Relaxed crystal structures

CdAl2S4 (Fd-3m), relaxed in r2SCANh:
{"group": "Fd-3m", "origin": 2, "cell": {"a": 10.283}, "sites": [["Cd", "8a", 0.125, 0.125, 0.125], ["Al", "16d", 0.5, 0.5, 0.5], ["S", "32e", 0.2643, 0.2643, 0.2643]]}

Li2WO4 (Fd-3m), relaxed in r2SCANh:
{"group": "Fd-3m", "origin": 2, "cell": {"a": 8.428}, "sites": [["W", "8a", 0.125, 0.125, 0.125], ["Li", "16d", 0.5, 0.5, 0.5], ["O", "32e", 0.2468, 0.2468, 0.2468]]}

Lu2CdO4 (Fd-3m), relaxed in r2SCANh:
{"group": "Fd-3m", "origin": 2, "cell": {"a": 9.344}, "sites": [["Cd", "8a", 0.125, 0.125, 0.125], ["Lu", "16d", 0.5, 0.5, 0.5], ["O", "32e", 0.2628, 0.2628, 0.2628]]}

Ag2WO4 (Fd-3m), relaxed in r2SCANh:
{"group": "Fd-3m", "origin": 2, "cell": {"a": 9.343}, "sites": [["W", "8a", 0.125, 0.125, 0.125], ["Ag", "16d", 0.5, 0.5, 0.5], ["O", "32e", 0.2349, 0.2349, 0.2349]]}

Tl2WO4 (Fd-3m), relaxed in r2SCANh:
{"group": "Fd-3m", "origin": 2, "cell": {"a": 10.246}, "sites": [["W", "8a", 0.125, 0.125, 0.125], ["Tl", "16d", 0.5, 0.5, 0.5], ["O", "32e", 0.2253, 0.2253, 0.2253]]}

Lu2MgO4 (Fd-3m), relaxed in r2SCANh:
{"group": "Fd-3m", "origin": 2, "cell": {"a": 9.105}, "sites": [["Mg", "8a", 0.125, 0.125, 0.125], ["Lu", "16d", 0.5, 0.5, 0.5], ["O", "32e", 0.2563, 0.2563, 0.2563]]}

SrLu2O4 (Fd-3m), relaxed in r2SCANh:
{"group": "Fd-3m", "origin": 2, "cell": {"a": 9.601}, "sites": [["Sr", "8a", 0.125, 0.125, 0.125], ["Lu", "16d", 0.5, 0.5, 0.5], ["O", "32e", 0.2677, 0.2677, 0.2677]]}

BaLu2O4 (Fd-3m), relaxed in r2SCANh:
{"group": "Fd-3m", "origin": 2, "cell": {"a": 9.78}, "sites": [["Ba", "8a", 0.125, 0.125, 0.125], ["Lu", "16d", 0.5, 0.5, 0.5], ["O", "32e", 0.2714, 0.2714, 0.2714]]}

YbLu2O4 (Fd-3m), relaxed in r2SCANh:
{"group": "Fd-3m", "origin": 2, "cell": {"a": 9.424}, "sites": [["Yb", "8a", 0.125, 0.125, 0.125], ["Lu", "16d", 0.5, 0.5, 0.5], ["O", "32e", 0.2638, 0.2638, 0.2638]]}

SrLu2O4 (Pnma), relaxed in r2SCANh:
{"group": "Pnma", "cell": {"a": 9.956, "b": 3.328, "c": 11.721}, "sites": [["Sr", "4c", 0.7538, 0.25, 0.6507], ["Lu", "4c", 0.4214, 0.25, 0.1088], ["Lu", "4c", 0.4262, 0.25, 0.6119], ["O", "4c", 0.2097, 0.25, 0.1696], ["O", "4c", 0.1224, 0.25, 0.4791], ["O", "4c", 0.5183, 0.25, 0.7833], ["O", "4c", 0.4241, 0.25, 0.4238]]}

SrLu2O4 (Cmcm), relaxed in r2SCANh:
{"group": "Cmcm", "cell": {"a": 3.292, "b": 10.902, "c": 10.957}, "sites": [["Sr", "4c", 0, 0.3869, 0.25], ["Lu", "8f", 0, 0.1333, 0.0721], ["O", "4c", 0, 0.051, 0.25], ["O", "8f", 0, 0.236, 0.6077], ["O", "4b", 0, 0.5, 0]]}
